Relaxed crystal structures

YMg4Pd (Pmma), relaxed in MS2:
{"group": "Pmma", "cell": {"a": 8.71, "b": 4.138, "c": 7.401}, "sites": [["Y", "2e", 0.25, 0, 0.4022], ["Mg", "2a", 0, 0, 0], ["Mg", "2f", 0.25, 0.5, 0.0505], ["Mg", "4j", 0.0596, 0.5, 0.6933], ["Pd", "2e", 0.25, 0, 0.7941]]}
